Relaxed structures from a DFT study of the aqueous cleavage of the Si-C bond of SiF3-CH3 (a cluster model of a low-k organosilicate) by HF; no further explicit waters

They can include metastable forms and fragments. Learned potentials proposed many of the starting structures.

The reactants' complex (1 C, 4 F, 4 H and 1 Si atoms, singlet), relaxed in B3LYP-D4 in a continuum of water:
10
pbc="F F F"
F -1.968 0.353 -0.356
Si -0.527 0.079 0.271
F -0.781 -0.814 1.569
F 0.19 -0.918 -0.773
C 0.441 1.578 0.582
F 0.404 -3.405 -1.799
H -0.092 2.227 1.295
H 1.422 1.312 1.005
H 0.593 2.131 -0.359
H 0.319 -2.543 -1.434

The products' complex (1 C, 4 F, 4 H and 1 Si atoms, singlet), relaxed in B3LYP-D4 in a continuum of water:
10
pbc="F F F"
F -1.929 0.431 -0.286
Si -1.064 1.318 0.68
F -1.959 2.477 1.253
F -0.53 0.442 1.869
C 1.067 -1.321 -0.681
F 0.143 1.944 -0.107
H 0.275 -1.764 -0.059
H 1.696 -2.123 -1.093
H 1.686 -0.65 -0.068
H 0.613 -0.753 -1.507
